Relaxed point defects in BiNbO4 (Pnna)

Each is one defect in a periodic cell, named by the atoms that it adds and removes. Nearby atoms may have rearranged, and its site needn't be the most stable one. Unless it was free, the lattice is the bulk crystal's, which may come from another functional.

One interstitial Cl atom (Bi16ClNb16O64, charge +3), loosely relaxed in r2SCAN:
97
Lattice="11.4203 0 0 5.7101 0 -10.0313 0 11.728 0" pbc="T T T"
O 6.515 8.03 -9.991
O 12.223 8.054 -9.998
O 11.008 10.527 -9.662
O 16.682 10.492 -9.706
O 9.047 1.111 -9.509
O 14.79 1.099 -9.545
Bi 7.089 11.599 -8.982
Nb 14.782 2.972 -8.851
Bi 12.832 11.659 -8.896
Nb 9.494 2.935 -8.81
Nb 10.527 8.791 -8.793
Nb 16.23 8.79 -8.781
Cl 6.352 2.88 -8.699
Bi 12.813 5.958 -8.679
Bi 7.08 5.947 -8.572
O 9.028 4.715 -8.03
O 14.797 4.76 -8.019
O 10.994 7.047 -7.916
O 5.26 7.082 -7.854
O 5.027 2.464 -7.557
O 6.515 9.535 -7.585
O 12.208 9.524 -7.554
O 13.526 2.249 -7.508
O 10.599 2.259 -7.456
O 7.61 2.435 -7.523
O 9.366 9.527 -7.523
O 15.061 9.547 -7.522
O 8.165 7.087 -7.173
O 13.813 7.067 -7.157
O 11.892 4.699 -7.137
O 6.242 4.886 -6.835
Bi 9.979 5.861 -6.456
Bi 4.225 5.934 -6.371
Nb 7.698 8.83 -6.289
Nb 13.388 8.803 -6.285
Bi 10.022 0.002 -6.156
Nb 12.246 2.964 -6.218
Bi 4.283 11.663 -6.147
Nb 6.423 3.105 -5.916
O 8.133 10.593 -5.458
O 13.857 10.574 -5.456
O 6.169 1.244 -5.371
O 11.896 1.176 -5.415
O 3.674 8.107 -5.082
O 9.368 8.104 -5.05
O 13.481 3.647 -4.986
O 4.856 3.726 -4.975
O 10.661 3.66 -5.022
O 6.529 8.118 -5.012
O 12.233 8.114 -4.977
O 7.813 3.711 -4.872
O 3.333 1.181 -4.665
O 8.999 1.226 -4.686
O 5.279 10.577 -4.617
O 10.964 10.578 -4.586
Bi 7.166 11.703 -3.912
Bi 12.852 11.659 -3.905
Nb 9.425 2.962 -3.792
Nb 4.84 8.797 -3.769
Nb 10.549 8.79 -3.771
Nb 3.624 2.886 -3.716
Bi 7.173 5.936 -3.619
Bi 12.847 5.872 -3.635
O 3.274 4.642 -2.858
O 9.055 4.672 -2.865
O 5.265 7.014 -2.95
O 10.984 7.012 -2.913
O 2.084 2.137 -2.624
O 10.613 2.13 -2.537
O 4.925 2.205 -2.515
O 7.794 2.199 -2.546
O 3.652 9.479 -2.495
O 6.515 9.473 -2.541
O 9.369 9.462 -2.462
O 12.226 9.484 -2.517
O 6.177 4.671 -2.156
O 11.881 4.618 -2.147
O 2.419 6.997 -2.106
O 8.142 7 -2.048
Nb 12.172 2.796 -1.492
Nb 6.506 2.872 -1.388
Bi 4.298 5.878 -1.396
Bi 10.001 5.919 -1.374
Nb 1.977 8.745 -1.255
Nb 7.686 8.792 -1.247
Bi 9.958 11.676 -1.154
Bi 4.264 11.703 -1.075
O 0.533 0.961 -0.67
O 6.186 1.157 -0.415
O 2.462 10.477 -0.359
O 8.116 10.515 -0.364
O 4.929 3.612 -0.064
O 1.99 3.4 -0.014
O 10.662 3.393 -0.009
O 7.763 3.634 -0.045
O 3.666 8.043 -0.039
O 9.356 8.028 -0.007

One interstitial Cl atom (Bi16ClNb16O64, atomic moments summing to 0.9 μB), loosely relaxed in r2SCAN:
97
Lattice="11.4203 0 0 5.7101 0 -10.0313 0 11.728 0" pbc="T T T"
O 13.348 3.616 -9.924
O 7.639 3.555 -9.822
O 10.986 10.542 -9.689
O 16.677 10.496 -9.741
O 14.755 1.152 -9.557
O 9.039 1.029 -9.51
Cl 10.163 5.097 -9.075
Bi 7.111 11.638 -8.908
Bi 12.826 11.687 -8.92
Nb 15.152 2.963 -8.766
Nb 10.565 8.798 -8.792
Nb 16.248 8.808 -8.797
Nb 9.221 2.807 -8.607
Bi 7.069 5.87 -8.598
Bi 12.901 5.949 -8.584
O 14.755 4.758 -7.934
O 5.269 7.044 -7.913
O 11.068 7.207 -7.723
O 6.579 9.45 -7.675
O 5.029 2.358 -7.56
O 12.277 9.603 -7.623
O 7.817 1.851 -7.463
O 13.557 2.285 -7.463
O 10.67 2.383 -7.513
O 9.399 9.604 -7.533
O 15.111 9.587 -7.545
O 8.43 4.234 -7.287
O 8.181 7.026 -7.184
O 13.895 7.136 -7.126
O 6.046 4.793 -7.042
O 11.998 4.835 -6.931
Bi 4.254 5.918 -6.357
Nb 12.317 2.983 -6.251
Nb 6.745 3.075 -6.334
Bi 9.959 5.889 -6.333
Nb 7.766 8.842 -6.335
Nb 13.417 8.885 -6.29
Bi 9.968 0.016 -6.169
Bi 4.31 0.158 -6.179
O 6.186 1.259 -5.482
O 8.11 10.617 -5.469
O 13.818 10.663 -5.475
O 11.84 1.217 -5.429
O 4.951 3.629 -5.102
O 9.407 8.071 -5.107
O 3.684 8.237 -5.116
O 6.546 8.233 -5.087
O 10.609 3.704 -5.007
O 12.246 8.177 -5.019
O 13.448 3.603 -4.881
O 7.683 3.573 -4.79
O 3.28 1.227 -4.642
O 9.034 1.199 -4.618
O 10.944 10.597 -4.629
O 5.243 10.686 -4.641
Bi 12.827 0.045 -3.94
Bi 7.126 0.127 -3.945
Nb 4.891 8.903 -3.853
Nb 3.812 2.955 -3.793
Nb 10.573 8.805 -3.786
Nb 9.488 2.923 -3.722
Bi 12.819 5.782 -3.705
Bi 7.233 5.804 -3.631
O 5.337 7.039 -3.205
O 3.338 4.741 -3.031
O 10.952 7.002 -2.991
O 9.066 4.672 -2.84
O 5.073 2.135 -2.66
O 6.537 9.492 -2.558
O 12.21 9.512 -2.57
O 10.749 2.194 -2.535
O 9.375 9.444 -2.495
O 3.722 9.45 -2.479
O 7.913 2.164 -2.419
O 2.205 2.259 -2.39
O 2.391 7.088 -2.272
O 6.178 4.664 -2.14
O 11.953 4.705 -2.07
O 8.117 6.992 -2.066
Bi 4.29 6.084 -1.653
Bi 10.054 5.904 -1.364
Nb 6.611 2.894 -1.282
Nb 1.968 8.79 -1.295
Nb 7.697 8.785 -1.271
Nb 0.893 2.901 -1.236
Bi 4.27 -0.001 -1.136
Bi 9.962 0.037 -1.12
O 6.193 1.092 -0.493
O 2.398 10.534 -0.454
O 0.439 1.138 -0.407
O 8.124 10.539 -0.389
O 4.668 3.132 -0.278
O 10.528 3.641 -0.111
O 0.779 8.004 -0.069
O 3.637 8.069 0
O 6.476 8.072 -0.008
O 9.334 8.052 -0.002

One interstitial Cl atom (Bi16ClNb16O64, charge +2, atomic moments summing to 0.9 μB), loosely relaxed in r2SCAN:
97
Lattice="11.4203 0 0 5.7101 0 -10.0313 0 11.728 0" pbc="T T T"
O 6.567 8.021 -9.975
O 12.276 8.083 -9.957
O 10.865 3.708 -9.914
O 16.543 3.384 -9.783
O 11.049 10.546 -9.662
O 16.737 10.496 -9.716
O 9.138 1.133 -9.581
O 14.857 1.105 -9.541
Bi 7.196 11.455 -8.998
Bi 12.901 11.692 -8.916
Nb 9.583 2.94 -8.839
Nb 14.942 2.978 -8.793
Nb 10.526 8.796 -8.847
Nb 16.217 8.793 -8.805
Bi 12.733 5.905 -8.699
Bi 6.999 5.873 -8.598
Cl 6.612 2.448 -8.287
O 14.687 4.794 -8.063
O 8.943 4.634 -7.998
O 10.891 7.019 -7.968
O 5.185 7.05 -7.9
O 13.359 2.276 -7.684
O 9.266 9.524 -7.674
O 6.463 9.496 -7.577
O 14.975 9.533 -7.633
O 12.113 9.497 -7.497
O 10.588 2.244 -7.405
O 7.91 2.116 -7.329
O 8.086 7.04 -7.206
O 13.735 7.066 -7.191
O 4.537 2.447 -7.126
O 11.834 4.725 -7.096
O 6.134 4.84 -6.879
Bi 9.908 5.839 -6.465
Bi 4.109 5.957 -6.397
Nb 7.708 8.813 -6.312
Nb 13.362 8.817 -6.286
Bi 10.061 0.052 -6.178
Nb 12.279 2.967 -6.241
Bi 4.312 0.008 -6.138
Nb 6.357 3.157 -5.862
O 8.149 10.599 -5.526
O 13.861 10.577 -5.475
O 6.187 1.236 -5.393
O 11.953 1.17 -5.421
O 3.732 8.103 -5.219
O 9.42 8.116 -5.169
O 13.64 3.637 -5.146
O 7.864 3.72 -4.968
O 6.575 8.118 -4.998
O 10.753 3.638 -4.922
O 12.273 8.089 -4.935
O 5.018 3.77 -4.696
O 3.397 1.142 -4.575
O 9.084 1.198 -4.636
O 5.313 10.573 -4.643
O 10.996 10.576 -4.612
Bi 7.217 11.71 -3.951
Bi 12.882 11.668 -3.896
Nb 4.827 8.809 -3.827
Nb 10.533 8.806 -3.806
Nb 9.457 2.964 -3.731
Nb 3.575 2.886 -3.625
Bi 12.714 5.82 -3.617
Bi 7.108 5.918 -3.639
O 5.192 7.008 -2.992
O 3.179 4.666 -2.886
O 8.994 4.711 -2.909
O 10.896 7.018 -2.911
O 1.901 2.225 -2.746
O 7.681 2.22 -2.67
O 3.552 9.456 -2.651
O 9.278 9.476 -2.589
O 6.423 9.465 -2.504
O 12.142 9.481 -2.494
O 4.783 2.283 -2.313
O 10.5 2.257 -2.336
O 2.356 6.995 -2.17
O 6.147 4.703 -2.12
O 8.071 7.022 -2.084
O 11.81 4.667 -2.019
Bi 4.227 5.9 -1.432
Bi 9.903 5.925 -1.365
Nb 0.848 2.882 -1.275
Nb 6.589 2.94 -1.338
Nb 1.958 8.732 -1.302
Nb 7.674 8.827 -1.266
Bi 10.041 0.022 -1.157
Bi 4.374 0.014 -1.119
O 0.608 0.988 -0.63
O 2.52 10.47 -0.486
O 6.246 1.177 -0.419
O 8.146 10.558 -0.433
O 2.269 3.485 -0.196
O 7.933 3.625 -0.162
O 3.732 8.059 -0.178
O 9.411 8.071 -0.123

One interstitial Be atom (BeBi16Nb16O64, charge +2), loosely relaxed in r2SCAN:
97
Lattice="11.4203 0 0 5.7101 0 -10.0313 0 11.728 0" pbc="T T T"
O 16.313 3.692 -9.968
O 13.386 3.581 -9.901
O 14.94 8.095 -9.891
O 9.2 8.042 -9.837
O 7.382 3.428 -9.66
O 8.946 1.149 -9.592
O 14.671 1.124 -9.625
O 10.874 10.559 -9.601
O 16.587 10.558 -9.634
Bi 7.028 0.017 -8.95
Bi 12.708 11.653 -8.911
Nb 14.914 2.843 -8.79
Nb 9.443 2.897 -8.771
Be 5.986 3.512 -8.772
Nb 16.25 8.789 -8.765
Bi 7.345 6.093 -8.74
Nb 10.524 8.763 -8.728
Bi 12.923 5.885 -8.608
O 9.142 4.741 -8.022
O 5.39 7.013 -8.005
O 5.22 2.342 -7.874
O 14.753 4.698 -7.926
O 11.053 7.045 -7.878
O 10.803 2.253 -7.681
O 12.34 9.493 -7.66
O 6.613 9.501 -7.64
O 6.255 4.561 -7.49
O 7.999 2.214 -7.315
O 13.673 2.215 -7.35
O 9.47 9.484 -7.333
O 15.202 9.481 -7.341
O 11.955 4.699 -7.089
O 13.926 7.012 -7.066
O 8.155 7.016 -7.028
Bi 4.416 5.826 -6.491
Bi 10.063 5.815 -6.398
Nb 7.687 8.819 -6.255
Nb 13.404 8.767 -6.276
Nb 6.634 2.872 -6.213
Nb 12.271 2.923 -6.206
Bi 9.887 0.004 -6.106
Bi 4.172 11.666 -6.125
O 6.122 1.16 -5.474
O 11.815 1.159 -5.447
O 8.043 10.585 -5.374
O 13.757 10.569 -5.416
O 4.836 3.612 -5.277
O 10.523 3.58 -5.176
O 6.402 8.148 -5.068
O 12.118 8.127 -5.086
O 13.376 3.611 -4.859
O 7.686 3.731 -4.912
O 3.533 8.11 -4.88
O 9.243 8.091 -4.885
O 3.253 1.17 -4.582
O 5.167 10.595 -4.573
O 10.886 10.586 -4.577
O 8.954 1.18 -4.544
Nb 3.765 2.935 -3.85
Bi 7.027 11.705 -3.856
Bi 12.758 11.69 -3.897
Nb 9.4 2.95 -3.774
Nb 4.835 8.772 -3.732
Nb 10.537 8.776 -3.739
Bi 7.239 5.915 -3.604
Bi 12.955 5.89 -3.612
O 3.45 4.741 -3.001
O 9.129 4.747 -2.927
O 11.059 7.041 -2.908
O 5.352 7.053 -2.893
O 5.076 2.266 -2.689
O 10.716 2.336 -2.563
O 6.615 9.531 -2.626
O 12.325 9.52 -2.636
O 2.266 2.32 -2.374
O 7.852 2.305 -2.449
O 3.773 9.475 -2.312
O 9.474 9.474 -2.329
O 6.265 4.731 -2.073
O 2.48 7.027 -2.058
O 12.016 4.727 -2.039
O 8.192 7.031 -2.037
Bi 4.388 5.835 -1.397
Bi 10.099 5.882 -1.37
Nb 0.853 2.868 -1.345
Nb 6.519 2.895 -1.284
Nb 1.991 8.799 -1.283
Nb 7.66 8.77 -1.248
Bi 9.89 11.637 -1.162
Bi 4.18 11.697 -1.11
O 0.405 1.074 -0.573
O 6.117 1.13 -0.474
O 8.04 10.541 -0.378
O 2.35 10.552 -0.375
O 4.725 3.564 -0.224
O 0.698 8.126 -0.087
O 6.364 8.101 -0.077

One interstitial Be atom (BeBi16Nb16O64), loosely relaxed in r2SCAN:
97
Lattice="11.4203 0 0 5.7101 0 -10.0313 0 11.728 0" pbc="T T T"
O 16.37 3.625 -10.022
O 6.48 8.073 -9.991
O 15.065 8.1 -10.026
O 9.347 8.162 -9.973
O 12.191 8.264 -9.988
Be 10.56 0.409 -9.873
O 9.185 1.119 -9.652
O 14.816 1.172 -9.634
O 16.702 10.565 -9.624
O 10.956 10.785 -9.261
Bi 7.245 11.683 -8.998
Nb 15.161 2.945 -8.756
Nb 9.395 2.961 -8.8
Nb 16.258 8.817 -8.753
Nb 10.582 8.882 -8.772
Bi 13.074 11.679 -8.771
Bi 7.105 5.886 -8.65
Bi 12.854 5.915 -8.596
O 9.018 4.765 -8.01
O 14.737 4.734 -7.949
O 5.25 7.05 -7.896
O 10.974 7.095 -7.904
O 7.754 2.256 -7.582
O 13.474 2.261 -7.613
O 6.522 9.506 -7.566
O 10.588 2.369 -7.515
O 12.271 9.469 -7.48
O 15.061 9.538 -7.497
O 4.896 2.241 -7.445
O 9.386 9.503 -7.403
O 6.179 4.705 -7.102
O 11.856 4.73 -7.129
O 8.093 7.037 -7.133
O 13.828 7.029 -7.059
Bi 4.275 5.867 -6.382
Bi 9.976 5.892 -6.444
Nb 6.576 2.928 -6.268
Nb 12.304 2.931 -6.284
Nb 7.737 8.834 -6.304
Nb 13.432 8.821 -6.189
Bi 9.956 11.719 -6.165
Bi 4.301 0.004 -6.047
O 11.86 1.16 -5.6
O 6.187 1.168 -5.37
O 8.045 10.583 -5.405
O 13.826 10.577 -5.337
O 3.732 8.102 -5.085
O 7.782 3.609 -4.974
O 10.661 3.598 -4.973
O 4.947 3.67 -5.033
O 13.49 3.74 -5.044
O 9.332 8.042 -5.017
O 6.504 8.146 -5.015
O 12.246 8.065 -4.929
O 3.197 1.297 -4.772
O 10.893 10.488 -4.708
O 9.045 1.142 -4.56
O 5.087 10.716 -4.285
Bi 7.161 0.032 -3.805
Bi 12.789 0.069 -3.825
Nb 9.433 2.917 -3.753
Nb 3.723 2.964 -3.793
Nb 4.961 8.673 -3.785
Nb 10.551 8.781 -3.792
Bi 7.179 5.784 -3.596
Bi 12.823 5.85 -3.627
O 3.306 4.692 -2.897
O 9 4.676 -2.872
O 5.255 6.941 -2.928
O 10.949 7.007 -2.9
O 4.881 2.143 -2.557
O 1.993 2.291 -2.626
O 6.586 9.415 -2.596
O 12.237 9.5 -2.553
O 7.71 2.169 -2.487
O 3.702 9.273 -2.451
O 9.398 9.467 -2.46
O 10.565 2.221 -2.409
O 6.148 4.638 -2.109
O 11.834 4.692 -2.114
Bi 3.84 11.482 -2.136
O 2.377 6.955 -2.036
O 8.075 6.973 -2.022
Bi 4.292 5.793 -1.357
Bi 9.985 5.869 -1.361
Nb 0.849 2.936 -1.281
Nb 1.953 8.73 -1.257
Nb 7.745 8.807 -1.256
Bi 10.049 0.002 -1.151
Nb 6.56 2.895 -1.178
O 0.538 1.121 -0.464
O 2.411 10.531 -0.514
O 8.116 10.611 -0.449
O 6.174 1.235 -0.092
O 4.862 3.648 -0.105
O 2.057 3.616 -0.014
O 7.796 3.651 -0.009

One interstitial Be atom (BeBi16Nb16O64, charge +1, atomic moments summing to 0.9 μB), loosely relaxed in r2SCAN:
97
Lattice="11.4203 0 0 5.7101 0 -10.0313 0 11.728 0" pbc="T T T"
O 16.342 3.676 -9.988
O 13.384 3.574 -9.909
O 14.934 8.099 -9.886
O 9.2 8.043 -9.839
O 7.405 3.422 -9.651
O 8.955 1.135 -9.585
O 14.686 1.095 -9.607
O 10.874 10.556 -9.602
O 16.587 10.552 -9.634
Bi 7.028 0.012 -8.948
Bi 12.711 11.67 -8.916
Nb 14.884 2.84 -8.788
Nb 9.42 2.897 -8.772
Be 5.995 3.503 -8.781
Nb 16.249 8.787 -8.764
Bi 7.352 6.081 -8.735
Nb 10.524 8.763 -8.729
Bi 12.925 5.871 -8.617
O 9.133 4.746 -8.008
O 14.773 4.718 -7.952
O 5.392 7.018 -8.001
O 5.255 2.344 -7.863
O 11.048 7.048 -7.881
O 10.791 2.264 -7.666
O 12.339 9.491 -7.665
O 6.614 9.502 -7.643
O 6.255 4.571 -7.499
O 13.658 2.227 -7.354
O 8.027 2.197 -7.287
O 9.467 9.484 -7.336
O 15.2 9.483 -7.339
O 11.954 4.716 -7.093
O 13.921 7.011 -7.069
O 8.155 7.018 -7.025
Bi 4.421 5.812 -6.495
Bi 10.072 5.806 -6.394
Nb 7.686 8.819 -6.257
Nb 13.402 8.764 -6.28
Nb 6.617 2.86 -6.232
Nb 12.232 2.924 -6.201
Bi 9.888 0.012 -6.114
Bi 4.163 11.677 -6.126
O 6.122 1.149 -5.477
O 11.819 1.135 -5.457
O 8.037 10.583 -5.378
O 13.752 10.567 -5.414
O 4.871 3.622 -5.253
O 10.57 3.594 -5.122
O 12.109 8.134 -5.095
O 6.395 8.154 -5.073
O 7.701 3.735 -4.929
O 13.427 3.65 -4.88
O 3.529 8.112 -4.881
O 9.236 8.094 -4.884
O 3.247 1.164 -4.575
O 5.159 10.599 -4.572
O 10.877 10.584 -4.575
O 8.954 1.167 -4.547
Nb 3.736 2.946 -3.855
Bi 7.028 11.709 -3.859
Bi 12.749 11.692 -3.894
Nb 9.35 2.948 -3.769
Nb 4.832 8.776 -3.737
Nb 10.535 8.771 -3.736
Bi 7.243 5.909 -3.605
Bi 12.966 5.861 -3.622
O 3.459 4.76 -2.992
O 9.123 4.76 -2.924
O 11.05 7.037 -2.913
O 5.351 7.061 -2.895
O 5.075 2.269 -2.695
O 10.74 2.316 -2.583
O 6.612 9.534 -2.629
O 12.321 9.515 -2.638
O 7.892 2.298 -2.419
O 2.261 2.351 -2.371
O 3.769 9.472 -2.314
O 9.47 9.471 -2.329
O 6.264 4.742 -2.077
O 2.477 7.025 -2.055
O 12.02 4.739 -2.037
O 8.188 7.033 -2.034
Nb 0.809 2.862 -1.351
Bi 4.393 5.849 -1.391
Bi 10.104 5.87 -1.365
Nb 6.491 2.9 -1.293
Nb 1.989 8.792 -1.286
Nb 7.658 8.772 -1.25
Bi 9.891 11.649 -1.158
Bi 4.182 11.697 -1.108
O 0.416 1.054 -0.576
O 6.113 1.115 -0.484
O 2.349 10.545 -0.375
O 8.035 10.539 -0.38
O 4.748 3.583 -0.191
O 0.692 8.127 -0.089
O 6.358 8.1 -0.084

One interstitial S atom (Bi16Nb16O64S, charge -2), loosely relaxed in r2SCAN:
97
Lattice="11.4203 0 0 5.7101 0 -10.0313 0 11.728 0" pbc="T T T"
O 13.337 3.549 -9.96
O 12.215 8.073 -9.989
O 7.623 3.526 -9.883
O 10.977 10.549 -9.678
O 16.678 10.494 -9.729
O 9.052 1.029 -9.56
O 14.755 1.135 -9.555
S 10.01 5.217 -8.905
Bi 7.147 11.665 -8.912
Bi 12.809 11.71 -8.94
Nb 15.119 2.966 -8.786
Nb 10.562 8.822 -8.764
Nb 16.241 8.8 -8.792
Nb 9.27 2.859 -8.689
Bi 7.118 5.841 -8.598
Bi 12.771 5.941 -8.615
O 14.729 4.769 -8.009
O 5.255 7.068 -7.895
O 4.992 2.336 -7.575
O 11.144 7.331 -7.634
O 6.503 9.497 -7.602
O 15.062 9.573 -7.565
O 12.238 9.716 -7.577
O 7.813 1.844 -7.527
O 13.522 2.32 -7.464
O 10.658 2.375 -7.524
O 9.333 9.609 -7.55
O 8.305 4.175 -7.309
O 13.862 7.148 -7.178
O 5.985 4.778 -7.086
O 8.101 7.055 -7.128
O 12.054 4.853 -6.865
Nb 6.714 3.058 -6.391
Bi 9.927 5.81 -6.438
Bi 4.206 5.907 -6.416
Nb 7.726 8.866 -6.306
Nb 13.375 8.861 -6.32
Bi 9.941 0.012 -6.163
Bi 4.315 0.101 -6.186
Nb 12.267 2.976 -6.236
O 6.181 1.234 -5.515
O 13.832 10.617 -5.462
O 11.836 1.176 -5.444
O 8.09 10.628 -5.447
O 4.898 3.617 -5.138
O 9.377 8.145 -5.079
O 3.669 8.21 -5.131
O 10.53 3.634 -5.047
O 6.535 8.222 -5.03
O 12.246 8.188 -4.988
O 7.63 3.591 -4.837
O 13.392 3.572 -4.837
O 3.247 1.211 -4.707
O 9.005 1.191 -4.635
O 10.925 10.597 -4.608
O 5.218 10.669 -4.612
Bi 12.828 0.019 -3.95
Bi 7.101 0.204 -3.905
Nb 4.867 8.869 -3.853
Nb 3.785 2.927 -3.827
Nb 10.561 8.798 -3.778
Nb 9.398 2.914 -3.694
Bi 7.205 5.82 -3.666
Bi 12.832 5.78 -3.682
O 5.305 7.024 -3.157
O 3.321 4.686 -2.99
O 10.95 6.999 -2.971
O 9.044 4.694 -2.866
O 5.062 2.042 -2.769
O 7.827 2.184 -2.517
O 10.702 2.183 -2.542
O 3.685 9.419 -2.494
O 9.372 9.443 -2.464
O 6.504 9.479 -2.507
O 12.211 9.505 -2.542
O 2.178 2.193 -2.418
O 6.168 4.655 -2.2
O 2.381 7.027 -2.188
O 11.92 4.678 -2.1
O 8.092 6.982 -2.064
Bi 4.3 5.995 -1.579
Bi 10.024 5.893 -1.365
Nb 0.87 2.871 -1.274
Nb 1.981 8.784 -1.278
Nb 7.696 8.78 -1.26
Bi 4.29 0.014 -1.16
Nb 6.458 2.896 -1.241
Bi 9.953 0.006 -1.108
O 6.297 0.949 -0.652
O 0.432 1.114 -0.424
O 2.414 10.514 -0.447
O 4.759 3.091 -0.327
O 8.148 10.491 -0.329
O 10.516 3.613 -0.129
O 0.807 8.031 -0.013
O 9.369 8.022 -0.029
O 3.683 8.075 -0.005

One interstitial S atom (Bi16Nb16O64S), loosely relaxed in r2SCAN:
97
Lattice="11.4203 0 0 5.7101 0 -10.0313 0 11.728 0" pbc="T T T"
O 13.35 3.617 -9.903
O 7.648 3.568 -9.771
O 10.974 10.533 -9.709
O 16.67 10.525 -9.714
O 14.726 1.145 -9.559
O 9.031 1.07 -9.497
S 10.411 4.802 -9.358
Bi 7.104 11.647 -8.901
Bi 12.821 11.692 -8.932
Nb 10.562 8.773 -8.834
Nb 16.251 8.803 -8.8
Nb 15.151 2.951 -8.749
Bi 7.123 5.821 -8.575
Bi 12.892 5.861 -8.64
Nb 9.225 2.824 -8.53
O 14.749 4.707 -7.892
O 5.257 7.03 -7.939
O 10.899 6.983 -7.947
O 6.59 9.452 -7.715
O 12.234 9.462 -7.645
O 9.411 9.562 -7.572
O 15.088 9.557 -7.556
O 5.006 2.319 -7.53
O 10.687 2.336 -7.486
O 7.812 1.927 -7.403
O 13.556 2.232 -7.446
O 8.519 4.36 -7.267
O 8.172 7.023 -7.153
O 13.844 7.087 -7.097
O 6.048 4.761 -7.043
O 11.999 4.808 -6.922
Bi 4.243 5.942 -6.367
Nb 7.765 8.837 -6.359
Nb 6.695 3.066 -6.259
Bi 9.966 5.871 -6.309
Nb 13.416 8.844 -6.295
Bi 9.992 0.032 -6.162
Bi 4.279 0.179 -6.169
Nb 12.335 2.97 -6.235
O 8.109 10.636 -5.516
O 13.791 10.658 -5.497
O 11.842 1.216 -5.398
O 6.157 1.269 -5.439
O 4.953 3.634 -5.052
O 9.401 8.119 -5.116
O 3.686 8.221 -5.136
O 6.535 8.255 -5.125
O 10.626 3.694 -4.998
O 12.237 8.147 -5.018
O 13.468 3.586 -4.865
O 7.698 3.565 -4.765
O 5.259 10.681 -4.677
O 3.302 1.215 -4.58
O 9.049 1.193 -4.607
O 10.954 10.592 -4.643
Bi 7.139 0.067 -3.962
Bi 12.833 0.015 -3.922
Nb 4.886 8.915 -3.87
Nb 10.571 8.811 -3.791
Nb 9.512 2.92 -3.71
Nb 3.794 2.977 -3.743
Bi 12.801 5.785 -3.694
Bi 7.244 5.807 -3.634
O 5.371 7.07 -3.242
O 3.325 4.757 -2.991
O 10.941 7.005 -2.987
O 9.082 4.664 -2.829
O 5.055 2.191 -2.57
O 6.551 9.509 -2.599
O 12.203 9.547 -2.593
O 10.772 2.21 -2.516
O 3.709 9.483 -2.516
O 9.37 9.473 -2.512
O 7.95 2.147 -2.385
O 2.216 2.269 -2.342
O 2.359 7.127 -2.305
O 6.212 4.68 -2.132
O 8.138 7.006 -2.088
O 11.961 4.72 -2.032
Bi 4.273 6.186 -1.651
Bi 10.052 5.92 -1.351
Nb 6.636 2.896 -1.303
Nb 1.949 8.816 -1.302
Nb 7.698 8.794 -1.294
Nb 0.9 2.918 -1.197
Bi 4.253 0.049 -1.115
Bi 9.965 0.044 -1.114
O 2.373 10.571 -0.466
O 0.425 1.16 -0.377
O 6.158 1.153 -0.426
O 8.102 10.556 -0.419
O 4.699 3.386 -0.197
O 10.538 3.639 -0.077
O 0.756 8.027 -0.101
O 3.613 8.101 -0.074
O 6.456 8.057 -0.072
O 9.34 8.091 -0.036

One interstitial S atom (Bi16Nb16O64S, charge +2), loosely relaxed in r2SCAN:
97
Lattice="11.4203 0 0 5.7101 0 -10.0313 0 11.728 0" pbc="T T T"
O 13.463 3.616 -9.951
O 15.031 8.023 -10.02
O 16.441 3.43 -9.939
O 7.497 3.464 -9.93
O 9.237 8.049 -9.862
O 16.641 10.566 -9.662
O 14.711 1.126 -9.566
O 9.001 1.183 -9.637
O 10.933 10.552 -9.629
S 6.231 3.935 -9.062
Bi 7.106 0.006 -8.982
Bi 12.759 11.615 -8.864
Bi 7.361 6.426 -8.843
Nb 16.224 8.828 -8.803
Nb 9.47 2.914 -8.724
Nb 10.54 8.803 -8.73
Nb 14.745 2.816 -8.589
Bi 12.899 5.936 -8.618
O 9.108 4.741 -8.045
O 14.895 4.723 -7.97
O 5.385 7.085 -7.981
O 11.04 7.055 -7.895
O 10.732 2.235 -7.575
O 6.55 9.537 -7.577
O 12.262 9.517 -7.599
O 4.826 2.254 -7.464
O 7.914 2.258 -7.453
O 15.094 9.494 -7.487
O 13.435 2.187 -7.407
O 9.433 9.549 -7.396
O 11.954 4.715 -7.093
O 13.891 7.056 -7.121
O 8.233 7.155 -7.062
O 6.41 4.955 -6.752
Nb 6.446 3.022 -6.517
Bi 4.428 5.934 -6.408
Bi 10.01 5.865 -6.436
Nb 13.396 8.783 -6.259
Bi 4.309 0.013 -6.175
Nb 7.689 8.879 -6.236
Nb 12.143 2.997 -6.078
Bi 9.949 11.712 -6.113
O 6.155 1.208 -5.505
O 13.812 10.573 -5.482
O 11.84 1.168 -5.393
O 8.094 10.595 -5.365
O 10.528 3.624 -5.107
O 4.854 3.674 -5.12
O 3.611 8.15 -4.996
O 6.467 8.087 -5.024
O 12.172 8.087 -5.026
O 7.656 3.55 -4.918
O 13.423 3.612 -4.88
O 9.296 8.096 -4.927
O 3.316 1.174 -4.664
O 8.998 1.14 -4.572
O 5.229 10.579 -4.608
O 10.947 10.55 -4.607
Bi 7.057 0.108 -3.92
Nb 9.134 2.996 -3.879
Bi 12.86 11.676 -3.94
Nb 3.788 2.914 -3.815
Nb 4.879 8.797 -3.784
Bi 7.141 5.905 -3.686
Nb 10.541 8.793 -3.746
Bi 12.906 5.859 -3.552
O 5.282 6.988 -2.976
O 3.347 4.642 -2.863
O 9.076 4.727 -2.939
O 11.02 7.037 -2.859
O 2.177 2.125 -2.56
O 5.035 2.186 -2.587
O 10.631 2.182 -2.645
O 6.551 9.49 -2.57
O 12.294 9.5 -2.606
O 7.838 2.237 -2.435
O 3.743 9.438 -2.388
O 9.435 9.492 -2.377
O 11.915 4.644 -2.059
O 6.233 4.686 -2.12
O 8.131 7.025 -2.112
O 2.443 6.993 -2.008
Nb 12.122 2.707 -1.654
Bi 4.381 5.815 -1.391
Bi 9.966 5.933 -1.389
Nb 2.049 8.841 -1.332
Nb 7.67 8.778 -1.26
Nb 6.519 2.912 -1.241
Bi 4.279 0.035 -1.124
Bi 9.884 11.675 -1.145
O 0.448 1.064 -0.573
O 6.158 1.145 -0.398
O 2.419 10.573 -0.415
O 8.084 10.517 -0.347
O 4.82 3.586 -0.158
O 6.438 8.083 -0.019
O 0.786 8.185 -0.028
